Relaxed structures: P63/mmc Nb2GaC(0001) on C2/m Sc2Si2O7(110)

9 cells of Nb2GaC(0001) on 3 of Sc2Si2O7(110), with [1-100] along [1-10]; the film is strained by +1.8% and −3.9% in the plane and +1.0% along its normal. The learned potential PET-MAD placed the film on the substrate, for up to three pairs of terminations. DFT then relaxed up to 6 Å on each side of the interface, with the rest of the substrate held and the rest of the film rigid, and the same atoms of each slab alone.

The interface (18 C, 18 Ga, 36 Nb, 84 O, 24 Sc and 24 Si atoms), relaxed in r2SCAN+rVV10:
204
Lattice="-0.7165 5.3045 0 -14.043 0 0 0 0 46.08" pbc="T T F"
O -9.759 2.594 6.62
O -5.078 2.594 6.62
O -0.397 2.594 6.62
O -11.416 0.288 6.856
O -6.735 0.288 6.856
O -2.054 0.288 6.856
Sc -13.016 3.838 7.292
Sc -8.335 3.838 7.292
Sc -3.654 3.838 7.292
Si -10.659 1.568 7.502
Si -5.978 1.568 7.502
Si -1.297 1.568 7.502
O -11.765 2.558 8.269
O -7.084 2.558 8.269
O -2.403 2.558 8.269
O -9.693 1.012 8.703
O -5.012 1.012 8.703
O -0.331 1.012 8.703
O -13.656 4.141 9.156
O -8.975 4.141 9.156
O -4.294 4.141 9.156
Si -13.829 0.021 9.847
Si -9.148 0.021 9.847
Si -4.467 0.021 9.847
Sc -12.247 2.886 10.286
Sc -7.566 2.886 10.286
Sc -2.885 2.886 10.286
O -11.127 4.656 10.629
O -6.446 4.656 10.629
O -1.765 4.656 10.629
O -12.912 0.978 10.798
O -8.231 0.978 10.798
O -3.55 0.978 10.798
O -10.85 2.13 11.779
O -6.169 2.13 11.779
O -1.488 2.13 11.779
O -13.383 3.803 11.78
O -8.702 3.803 11.78
O -4.021 3.803 11.78
Sc -11.512 0.199 12.21
Sc -6.831 0.199 12.21
Sc -2.15 0.199 12.21
Si -9.921 3.158 12.643
Si -5.24 3.158 12.643
Si -0.559 3.158 12.643
O -10.85 4.277 13.384
O -6.169 4.277 13.384
O -1.488 4.277 13.384
O -13.852 2.305 13.784
O -9.171 2.305 13.784
O -4.49 2.305 13.784
O -12.173 0.332 14.184
O -7.492 0.332 14.184
O -2.812 0.332 14.184
Si -13.102 1.452 14.925
Si -8.421 1.452 14.925
Si -3.74 1.452 14.925
Sc -11.512 4.41 15.358
Sc -6.831 4.41 15.358
Sc -2.15 4.41 15.358
O -9.64 0.806 15.789
O -4.959 0.806 15.789
O -0.278 0.806 15.789
O -12.174 2.479 15.79
O -7.492 2.479 15.79
O -2.812 2.479 15.79
O -10.133 3.63 16.867
O -5.452 3.63 16.867
O -0.771 3.63 16.867
O -12.667 5.303 16.868
O -7.986 5.303 16.868
O -3.305 5.303 16.868
Sc -10.795 1.7 17.298
Sc -6.114 1.7 17.298
Sc -1.433 1.7 17.298
Si -13.885 4.657 17.731
Si -9.204 4.657 17.731
Si -4.523 4.657 17.731
O -14.098 0.473 18.472
O -9.417 0.473 18.472
O -4.736 0.473 18.472
O -13.136 3.804 18.872
O -8.455 3.804 18.872
O -3.774 3.804 18.872
O -11.457 1.832 19.272
O -6.776 1.832 19.272
O -2.095 1.832 19.272
Si -12.386 2.951 20.013
Si -7.705 2.951 20.013
Si -3.024 2.951 20.013
Sc -10.079 0.605 20.446
Sc -5.397 0.605 20.446
Sc -0.717 0.605 20.446
O -13.636 2.313 20.847
O -8.911 2.303 20.867
O -4.237 2.287 20.865
O -11.474 3.993 20.874
O -6.75 3.957 20.876
O -2.088 3.972 20.88
O -9.403 5.126 21.825
O -11.24 1.555 21.89
O -6.517 1.41 22.032
O -4.719 5.123 22.049
O -1.819 1.429 22.056
O -14.067 5.17 22.065
Sc -10.049 3.224 22.32
Sc -5.382 3.18 22.393
Sc -0.735 3.243 22.392
Si -7.799 0.774 22.809
Si -12.442 0.988 22.829
Si -3.083 0.863 22.91
O -8.739 1.902 23.511
O -3.978 2.082 23.518
O -13.35 2.179 23.47
O -7.979 5.019 23.927
O -11.563 0.406 24.068
O -2.553 0.1 24.253
O -6.173 3.132 24.33
O -10.691 3.577 24.267
O -1.423 3.553 24.382
Si -7.134 4.215 25.051
Si -11.603 4.652 25.073
Si -2.177 4.721 25.253
Sc -4.88 1.799 25.412
Sc -9.58 2.183 25.406
Sc -14.052 2.436 25.455
O -0.357 0.479 25.797
O -6.228 5.288 25.832
O -12.794 3.961 25.871
O -9.969 0.265 26.079
O -8.196 3.516 26.088
O -3.039 4.155 26.538
Nb -9.555 4.51 27.851
Nb -13.792 0.924 28.025
Nb -10.65 1.497 28.029
Nb -7.617 2.282 27.994
Nb -12.622 3.787 27.987
Nb -6.455 5.236 28.03
Nb -2.737 0.401 28.118
Nb -4.549 2.799 28.079
Nb -1.62 3.28 28.14
C -12.098 0.31 29.173
C -8.997 0.984 29.177
C -10.908 3.311 29.175
C -7.866 4.013 29.172
C -5.996 1.627 29.25
C -2.955 2.17 29.349
C -13.95 2.687 29.274
C -4.847 4.577 29.276
C -1.798 5.082 29.289
Nb -9.255 2.775 30.44
Nb -7.406 0.418 30.46
Nb -4.358 1.022 30.524
Nb -1.283 1.55 30.533
Nb -12.269 2.106 30.472
Nb -6.232 3.38 30.476
Nb -14.155 4.483 30.493
Nb -11.114 5.08 30.454
Nb -3.193 3.943 30.551
Ga -2.659 0.405 32.678
Ga -13.661 0.994 32.678
Ga -10.62 1.583 32.678
Ga -7.579 2.173 32.678
Ga -4.538 2.762 32.678
Ga -1.497 3.352 32.678
Ga -12.499 3.941 32.678
Ga -9.458 4.53 32.678
Ga -6.417 5.12 32.678
Nb -7.373 0.399 34.856
Nb -4.332 0.988 34.856
Nb -1.29 1.578 34.856
Nb -12.292 2.167 34.856
Nb -9.251 2.756 34.856
Nb -6.21 3.346 34.856
Nb -3.169 3.935 34.856
Nb -14.171 4.524 34.856
Nb -11.13 5.114 34.856
C -12.069 0.397 36.101
C -9.028 0.986 36.101
C -5.987 1.576 36.101
C -2.946 2.165 36.101
C -13.948 2.755 36.101
C -10.907 3.344 36.101
C -7.866 3.933 36.101
C -4.824 4.523 36.101
C -1.784 5.112 36.101
Nb -2.718 0.395 37.339
Nb -13.72 0.985 37.339
Nb -10.679 1.574 37.339
Nb -7.638 2.164 37.339
Nb -4.597 2.753 37.339
Nb -1.556 3.342 37.339
Nb -12.558 3.932 37.339
Nb -9.517 4.521 37.339
Nb -6.476 5.111 37.339
Ga -7.408 0.387 39.463
Ga -4.367 0.976 39.463
Ga -1.326 1.566 39.463
Ga -12.328 2.155 39.463
Ga -9.287 2.744 39.463
Ga -6.246 3.334 39.463
Ga -3.205 3.923 39.463
Ga -14.207 4.513 39.463
Ga -11.166 5.102 39.463

The strained slab of P63/mmc Nb2GaC(0001) alone (18 C, 18 Ga and 36 Nb atoms), relaxed in r2SCAN+rVV10:
72
Lattice="-0.7165 5.3045 0 -14.043 0 0 0 0 25.6" pbc="T T F"
Nb -2.705 0.428 7.076
Nb -13.707 1.017 7.076
Nb -10.666 1.606 7.076
Nb -7.625 2.196 7.076
Nb -4.584 2.785 7.076
Nb -1.543 3.374 7.076
Nb -12.545 3.964 7.076
Nb -9.504 4.553 7.076
Nb -6.463 5.143 7.076
C -12.053 0.432 8.251
C -9.012 1.021 8.251
C -5.971 1.611 8.251
C -2.93 2.2 8.251
C -13.932 2.789 8.251
C -10.89 3.379 8.251
C -7.849 3.968 8.251
C -4.808 4.558 8.251
C -1.767 5.147 8.251
Nb -7.359 0.435 9.51
Nb -4.318 1.024 9.51
Nb -1.276 1.614 9.51
Nb -12.278 2.203 9.51
Nb -9.237 2.792 9.51
Nb -6.196 3.382 9.51
Nb -3.155 3.971 9.51
Nb -14.157 4.561 9.51
Nb -11.116 5.15 9.51
Ga -2.635 0.445 11.705
Ga -13.637 1.034 11.705
Ga -10.596 1.623 11.705
Ga -7.555 2.213 11.705
Ga -4.514 2.802 11.705
Ga -1.473 3.392 11.705
Ga -12.475 3.981 11.705
Ga -9.434 4.571 11.705
Ga -6.393 5.16 11.705
Nb -7.349 0.439 13.883
Nb -4.308 1.028 13.883
Nb -1.267 1.618 13.883
Nb -12.269 2.207 13.883
Nb -9.228 2.797 13.883
Nb -6.187 3.386 13.883
Nb -3.146 3.975 13.883
Nb -14.148 4.565 13.883
Nb -11.107 5.154 13.883
C -12.045 0.437 15.128
C -9.004 1.026 15.128
C -5.963 1.616 15.128
C -2.922 2.205 15.128
C -13.924 2.795 15.128
C -10.883 3.384 15.128
C -7.842 3.973 15.128
C -4.801 4.563 15.128
C -1.76 5.152 15.128
Nb -2.695 0.435 16.366
Nb -13.697 1.025 16.366
Nb -10.656 1.614 16.366
Nb -7.615 2.204 16.366
Nb -4.574 2.793 16.366
Nb -1.532 3.382 16.366
Nb -12.534 3.972 16.366
Nb -9.493 4.561 16.366
Nb -6.452 5.151 16.366
Ga -7.385 0.427 18.49
Ga -4.344 1.016 18.49
Ga -1.302 1.606 18.49
Ga -12.304 2.195 18.49
Ga -9.263 2.784 18.49
Ga -6.222 3.374 18.49
Ga -3.181 3.963 18.49
Ga -14.183 4.553 18.49
Ga -11.142 5.142 18.49

The interface (18 C, 18 Ga, 36 Nb, 84 O, 24 Sc and 24 Si atoms), relaxed in r2SCAN+rVV10:
204
Lattice="-0.7165 5.3045 0 -14.043 0 0 0 0 46.08" pbc="T T F"
O -9.759 2.594 6.688
O -5.078 2.594 6.688
O -0.397 2.594 6.688
O -11.416 0.288 6.924
O -6.735 0.288 6.924
O -2.054 0.288 6.924
Sc -13.016 3.838 7.36
Sc -8.335 3.838 7.36
Sc -3.654 3.838 7.36
Si -10.659 1.568 7.57
Si -5.978 1.568 7.57
Si -1.297 1.568 7.57
O -11.765 2.558 8.337
O -7.084 2.558 8.337
O -2.403 2.558 8.337
O -9.693 1.012 8.771
O -5.012 1.012 8.771
O -0.331 1.012 8.771
O -13.656 4.141 9.224
O -8.975 4.141 9.224
O -4.294 4.141 9.224
Si -13.829 0.021 9.915
Si -9.148 0.021 9.915
Si -4.467 0.021 9.915
Sc -12.247 2.886 10.354
Sc -7.566 2.886 10.354
Sc -2.885 2.886 10.354
O -11.127 4.656 10.697
O -6.446 4.656 10.697
O -1.765 4.656 10.697
O -12.912 0.978 10.866
O -8.231 0.978 10.866
O -3.55 0.978 10.866
O -10.85 2.13 11.847
O -6.169 2.13 11.847
O -1.488 2.13 11.847
O -13.383 3.803 11.848
O -8.702 3.803 11.848
O -4.021 3.803 11.848
Sc -11.512 0.199 12.278
Sc -6.831 0.199 12.278
Sc -2.15 0.199 12.278
Si -9.921 3.158 12.711
Si -5.24 3.158 12.711
Si -0.559 3.158 12.711
O -10.85 4.277 13.452
O -6.169 4.277 13.452
O -1.488 4.277 13.452
O -13.852 2.305 13.852
O -9.171 2.305 13.852
O -4.49 2.305 13.852
O -12.173 0.332 14.252
O -7.492 0.332 14.252
O -2.812 0.332 14.252
Si -13.102 1.452 14.993
Si -8.421 1.452 14.993
Si -3.74 1.452 14.993
Sc -11.512 4.41 15.426
Sc -6.831 4.41 15.426
Sc -2.15 4.41 15.426
O -9.64 0.806 15.857
O -4.959 0.806 15.857
O -0.278 0.806 15.857
O -12.174 2.479 15.857
O -7.492 2.479 15.857
O -2.812 2.479 15.857
O -10.133 3.63 16.935
O -5.452 3.63 16.935
O -0.771 3.63 16.935
O -12.667 5.303 16.936
O -7.986 5.303 16.936
O -3.305 5.303 16.936
Sc -10.795 1.7 17.366
Sc -6.114 1.7 17.366
Sc -1.433 1.7 17.366
Si -13.885 4.657 17.799
Si -9.204 4.657 17.799
Si -4.523 4.657 17.799
O -14.098 0.473 18.54
O -9.417 0.473 18.54
O -4.736 0.473 18.54
O -13.136 3.804 18.94
O -8.455 3.804 18.94
O -3.774 3.804 18.94
O -11.457 1.832 19.34
O -6.776 1.832 19.34
O -2.095 1.832 19.34
Si -12.386 2.951 20.081
Si -7.705 2.951 20.081
Si -3.024 2.951 20.081
Sc -10.079 0.605 20.514
Sc -5.397 0.605 20.514
Sc -0.717 0.605 20.514
O -13.594 2.306 20.947
O -4.255 2.281 20.899
O -6.741 3.963 20.928
O -8.907 2.318 20.976
O -11.454 3.95 20.969
O -2.111 3.976 20.959
O -14.095 5.131 21.9
O -9.433 5.13 21.858
O -1.829 1.525 21.979
O -6.505 1.404 22.133
O -4.654 5.141 22.065
O -11.194 1.437 22.176
Sc -5.363 3.21 22.389
Sc -0.672 3.219 22.418
Sc -10.031 3.206 22.524
Si -7.81 0.744 22.859
Si -12.482 0.756 22.905
Si -3.025 0.909 22.883
O -3.904 2.115 23.517
O -13.441 1.868 23.631
O -8.68 1.864 23.663
O -8.092 4.835 23.869
O -12.72 4.925 23.976
O -2.183 0.276 24.129
O -5.84 3.559 24.325
O -1.461 3.393 24.404
O -10.624 3.475 24.535
Si -6.956 4.549 24.994
Si -11.812 4.365 25.212
Si -2.274 4.562 25.212
O -5.57 0.615 25.427
Sc -4.624 2.316 25.424
Sc -14.306 2.099 25.492
Sc -9.248 2.132 25.669
O -0.419 0.097 26.05
O -10.622 0.4 26.042
O -12.819 3.376 26.086
O -7.638 3.596 26.126
O -3.521 4.064 26.12
Ga -7.995 0.913 27.933
Ga -2.108 2.083 27.851
Ga -10.95 0.559 28.012
Ga -10.044 3.354 28.039
Ga -7.102 3.755 28.015
Ga -3.945 4.566 28.013
Ga -0.923 5.175 28.024
Ga -4.959 1.715 28.096
Ga -12.83 2.982 28.056
Nb -1.806 0.431 30.136
Nb -12.794 1.042 30.059
Nb -0.643 3.381 30.103
Nb -5.563 5.121 30.124
Nb -9.727 1.604 30.231
Nb -6.714 2.159 30.201
Nb -3.644 2.781 30.229
Nb -11.605 4.003 30.189
Nb -8.588 4.537 30.166
C -6.48 0.405 31.418
C -3.456 0.994 31.403
C -0.401 1.613 31.352
C -11.421 2.2 31.383
C -8.364 2.779 31.438
C -5.322 3.363 31.408
C -2.26 3.978 31.398
C -13.306 4.573 31.356
C -10.241 5.137 31.436
Nb -11.211 0.435 32.646
Nb -13.073 2.785 32.622
Nb -3.932 4.548 32.649
Nb -0.897 5.149 32.614
Nb -8.142 1.002 32.676
Nb -5.096 1.588 32.66
Nb -2.047 2.196 32.65
Nb -10.026 3.376 32.667
Nb -6.974 3.951 32.658
Ga -1.867 0.413 34.818
Ga -12.869 1.002 34.818
Ga -9.828 1.592 34.818
Ga -6.787 2.181 34.818
Ga -3.746 2.77 34.818
Ga -0.705 3.36 34.818
Ga -11.707 3.949 34.818
Ga -8.666 4.538 34.818
Ga -5.625 5.128 34.818
Nb -11.197 0.419 36.998
Nb -8.156 1.009 36.998
Nb -5.115 1.598 36.998
Nb -2.074 2.188 36.998
Nb -13.076 2.777 36.998
Nb -10.035 3.366 36.998
Nb -6.994 3.956 36.998
Nb -3.953 4.545 36.998
Nb -0.911 5.135 36.998
C -6.497 0.422 38.244
C -3.456 1.011 38.244
C -0.415 1.6 38.244
C -11.417 2.19 38.244
C -8.376 2.779 38.244
C -5.335 3.369 38.244
C -2.294 3.958 38.244
C -13.296 4.547 38.244
C -10.255 5.137 38.244
Nb -1.8 0.425 39.416
Nb -12.803 1.014 39.416
Nb -9.761 1.603 39.416
Nb -6.72 2.193 39.416
Nb -3.679 2.782 39.416
Nb -0.638 3.372 39.416
Nb -11.64 3.961 39.416
Nb -8.599 4.55 39.416
Nb -5.558 5.14 39.416

The strained slab of P63/mmc Nb2GaC(0001) alone (18 C, 18 Ga and 36 Nb atoms), relaxed in r2SCAN+rVV10:
72
Lattice="-0.7165 5.3045 0 -14.043 0 0 0 0 25.6" pbc="T T F"
Ga -11.11 0.399 7.053
Ga -8.069 0.989 7.053
Ga -5.028 1.578 7.053
Ga -1.987 2.167 7.053
Ga -12.989 2.757 7.053
Ga -9.948 3.346 7.053
Ga -6.907 3.936 7.053
Ga -3.866 4.525 7.053
Ga -0.825 5.114 7.053
Nb -1.77 0.394 9.245
Nb -12.772 0.983 9.245
Nb -9.73 1.572 9.245
Nb -6.69 2.162 9.245
Nb -3.648 2.751 9.245
Nb -0.608 3.341 9.245
Nb -11.609 3.93 9.245
Nb -8.568 4.519 9.245
Nb -5.527 5.109 9.245
C -6.474 0.392 10.485
C -3.433 0.982 10.485
C -0.392 1.571 10.485
C -11.394 2.16 10.485
C -8.352 2.75 10.485
C -5.312 3.339 10.485
C -2.27 3.929 10.485
C -13.272 4.518 10.485
C -10.231 5.107 10.485
Nb -11.171 0.393 11.727
Nb -8.13 0.983 11.727
Nb -5.089 1.572 11.727
Nb -2.048 2.161 11.727
Nb -13.05 2.751 11.727
Nb -10.009 3.34 11.727
Nb -6.968 3.929 11.727
Nb -3.927 4.519 11.727
Nb -0.886 5.108 11.727
Ga -1.85 0.382 13.893
Ga -12.852 0.971 13.893
Ga -9.811 1.561 13.893
Ga -6.77 2.15 13.893
Ga -3.729 2.739 13.893
Ga -0.688 3.329 13.893
Ga -11.69 3.918 13.893
Ga -8.649 4.508 13.893
Ga -5.608 5.097 13.893
Nb -11.18 0.389 16.073
Nb -8.139 0.978 16.073
Nb -5.098 1.567 16.073
Nb -2.057 2.157 16.073
Nb -13.059 2.746 16.073
Nb -10.018 3.336 16.073
Nb -6.976 3.925 16.073
Nb -3.935 4.514 16.073
Nb -0.894 5.104 16.073
C -6.48 0.391 17.319
C -3.439 0.98 17.319
C -0.398 1.569 17.319
C -11.4 2.159 17.319
C -8.359 2.748 17.319
C -5.318 3.337 17.319
C -2.277 3.927 17.319
C -13.279 4.516 17.319
C -10.237 5.106 17.319
Nb -1.783 0.394 18.491
Nb -12.785 0.983 18.491
Nb -9.744 1.572 18.491
Nb -6.703 2.162 18.491
Nb -3.662 2.751 18.491
Nb -0.621 3.341 18.491
Nb -11.623 3.93 18.491
Nb -8.582 4.519 18.491
Nb -5.541 5.109 18.491
